Relaxed crystal structures

YScMnNiIr (I4/mmm), relaxed in r2SCAN:
{"group": "I4/mmm", "cell": {"a": 4.147, "c": 21.885}, "sites": [["Y", "4e", 0, 0, 0.1103], ["Sc", "4d", 0, 0.5, 0.25], ["Mn", "4e", 0, 0, 0.44], ["Ni", "4c", 0, 0.5, 0], ["Ir", "4e", 0, 0, 0.3257]]}

YScMnNiIr (Pmmm), relaxed in r2SCAN:
{"group": "Pmmm", "cell": {"a": 4.087, "b": 5.569, "c": 8.125}, "sites": [["Mn", "1a", 0, 0, 0], ["Mn", "1h", 0.5, 0.5, 0.5], ["Ni", "2o", 0.5, 0.2529, 0], ["Ir", "2n", 0, 0.2287, 0.5], ["Sc", "2s", 0.5, 0, 0.3009], ["Y", "2r", 0, 0.5, 0.201]]}

YScMnNiIr (P21/m), relaxed in r2SCAN:
{"group": "P2_1/m", "cell": {"a": 5.425, "b": 4.178, "c": 8.033, "beta": 89.65}, "sites": [["Mn", "2e", 0.2486, 0.25, 0.2323], ["Ir", "2e", 0.9706, 0.75, 0.2344], ["Ni", "2e", 0.5061, 0.75, 0.2314], ["Sc", "2e", 0.7509, 0.25, 0.0464], ["Y", "2e", 0.7492, 0.25, 0.4525]]}

YScMnNiIr (P2/c), relaxed in r2SCAN:
{"group": "P2/c", "cell": {"a": 5.486, "b": 9.048, "c": 7.364, "beta": 92.22}, "sites": [["Mn", "4g", 0.2476, 0.2327, -0.0057], ["Ir", "2e", 0, 0.1332, 0.25], ["Ni", "2f", 0.5, 0.1358, 0.25], ["Ni", "2e", 0, 0.6599, 0.25], ["Ir", "2f", 0.5, 0.6603, 0.25], ["Sc", "4g", 0.7497, 0.9122, 0.4032], ["Y", "4g", 0.2514, 0.4062, 0.4009]]}

YScMnNiIr (Cc), relaxed in r2SCAN:
{"group": "Cc", "cell": {"a": 9.244, "b": 5.344, "c": 7.701, "beta": 105.66}, "sites": [["Mn", "4a", 0, 0.1452, 0.25], ["Ir", "4a", 0.1425, 0.1409, 0.003], ["Ni", "4a", 0.8703, 0.8772, -0.0051], ["Sc", "4a", 0.351, 0.1476, 0.3533], ["Y", "4a", 0.646, 0.8549, 0.6497]]}

YScMnNiIr (P21/c), relaxed in r2SCAN:
{"group": "P2_1/c", "cell": {"a": 8.039, "b": 5.427, "c": 8.344, "beta": 89.96}, "sites": [["Mn", "4e", 0.2329, 0.2501, 0.1251], ["Ir", "4e", 0.233, 0.9704, 0.3731], ["Ni", "4e", 0.2329, 0.5051, 0.3737], ["Sc", "4e", 0.0461, 0.7479, 0.1247], ["Y", "4e", 0.452, 0.7485, 0.1257]]}

YScMnNiIr (Pbcm), relaxed in r2SCAN:
{"group": "Pbcm", "cell": {"a": 9.047, "b": 7.259, "c": 5.595}, "sites": [["Mn", "4d", 0.2393, 0.9877, 0.25], ["Ir", "4c", 0.1369, 0.25, 0], ["Ni", "4c", 0.6577, 0.25, 0], ["Sc", "4d", 0.0862, 0.5942, 0.25], ["Y", "4d", 0.4061, 0.4001, 0.25]]}

YScMnNiIr (C2), relaxed in r2SCAN:
{"group": "C2", "cell": {"a": 9.484, "b": 5.212, "c": 7.671, "beta": 105.16}, "sites": [["Mn", "2a", 0, 0.145, 0], ["Mn", "2b", 0, 0.8547, 0.5], ["Ir", "4c", 0.1476, 0.1354, 0.7641], ["Ni", "4c", 0.8794, 0.8558, 0.7558], ["Sc", "4c", 0.3495, 0.1443, 0.0948], ["Y", "4c", 0.6444, 0.8501, 0.3923]]}

YScMnNiIr (P4/nmm), relaxed in r2SCAN:
{"group": "P4/nmm", "origin": 1, "cell": {"a": 4.201, "c": 83.324}, "sites": [["Ni", "4f", 0, 0, 0.0172], ["Ni", "4f", 0, 0, 0.0515], ["Ni", "4f", 0, 0, 0.0859], ["Ni", "4f", 0, 0, 0.1202], ["Mn", "2c", 0, 0.5, 0], ["Mn", "2c", 0, 0.5, 0.0343], ["Mn", "2c", 0, 0.5, 0.9657], ["Mn", "2c", 0, 0.5, 0.0687], ["Mn", "2c", 0, 0.5, 0.9312], ["Mn", "2c", 0, 0.5, 0.1029], ["Mn", "2c", 0, 0.5, 0.8963], ["Mn", "2c", 0, 0.5, 0.1358], ["Y", "2c", 0, 0.5, 0.8519], ["Y", "2c", 0, 0.5, 0.758], ["Y", "2c", 0, 0.5, 0.6677], ["Y", "2c", 0, 0.5, 0.5775], ["Y", "2c", 0, 0.5, 0.2167], ["Y", "2c", 0, 0.5, 0.3069], ["Y", "2c", 0, 0.5, 0.397], ["Y", "2c", 0, 0.5, 0.4873], ["Ir", "2c", 0, 0.5, 0.1658], ["Ir", "2c", 0, 0.5, 0.2535], ["Ir", "2c", 0, 0.5, 0.3436], ["Ir", "2c", 0, 0.5, 0.4339], ["Ir", "2c", 0, 0.5, 0.7935], ["Ir", "2c", 0, 0.5, 0.7046], ["Ir", "2c", 0, 0.5, 0.6143], ["Ir", "2c", 0, 0.5, 0.5241], ["Sc", "4f", 0, 0, 0.1846], ["Sc", "4f", 0, 0, 0.2744], ["Sc", "4f", 0, 0, 0.3647], ["Sc", "4f", 0, 0, 0.4549]]}

YScMnNiIr (Cm), relaxed in r2SCAN:
{"group": "Cm", "cell": {"a": 9.529, "b": 4.164, "c": 5.427, "beta": 121.96}, "sites": [["Mn", "2a", 0, 0, 0], ["Ir", "2a", 0.5082, 0, 0.7305], ["Ni", "2a", 0.5003, 0, 0.2587], ["Sc", "2a", 0.2086, 0, 0.7134], ["Y", "2a", 0.8009, 0, 0.3048]]}

YScMnNiIr (Pmn21), relaxed in r2SCAN:
{"group": "Pmn2_1", "cell": {"a": 4.184, "b": 8.032, "c": 5.42}, "sites": [["Mn", "2a", 0, 0.2323, 0.249], ["Ir", "2a", 0, 0.7678, 0.4705], ["Ni", "2a", 0, 0.7671, 0.0061], ["Sc", "2a", 0, 0.0464, 0.7479], ["Y", "2a", 0, 0.4525, 0.7522]]}

YScMnNiIr (P2/c), no spin, relaxed in r2SCAN:
{"group": "P2/c", "cell": {"a": 5.317, "b": 9.349, "c": 7.009, "beta": 90.39}, "sites": [["Mn", "4g", 0.2492, 0.2419, 0.0022], ["Ir", "2e", 0, 0.1482, 0.25], ["Ni", "2f", 0.5, 0.1517, 0.25], ["Ni", "2e", 0, 0.6764, 0.25], ["Ir", "2f", 0.5, 0.6796, 0.25], ["Sc", "4g", 0.7519, 0.9168, 0.4022], ["Y", "4g", 0.2507, 0.411, 0.3996]]}

YScMnNiIr (P21/c), no spin, relaxed in r2SCAN:
{"group": "P2_1/c", "cell": {"a": 8.384, "b": 5.205, "c": 7.971, "beta": 90.08}, "sites": [["Mn", "4e", 0.2438, 0.2485, 0.1251], ["Ir", "4e", 0.2339, 1.0035, 0.3754], ["Ni", "4e", 0.234, 0.5088, 0.3744], ["Sc", "4e", 0.0513, 0.7509, 0.1249], ["Y", "4e", 0.4442, 0.7514, 0.1252]]}

YScMnNiIr (Pnma), relaxed in r2SCAN:
{"group": "Pnma", "cell": {"a": 6.981, "b": 4.042, "c": 12.835}, "sites": [["Y", "4c", 0.1978, 0.25, 0.2096], ["Sc", "4c", 0.3157, 0.25, 0.4803], ["Mn", "4c", 0.4656, 0.25, 0.8571], ["Ni", "4c", 0.4451, 0.25, 0.0464], ["Ir", "4c", 0.0879, 0.25, 0.8477]]}
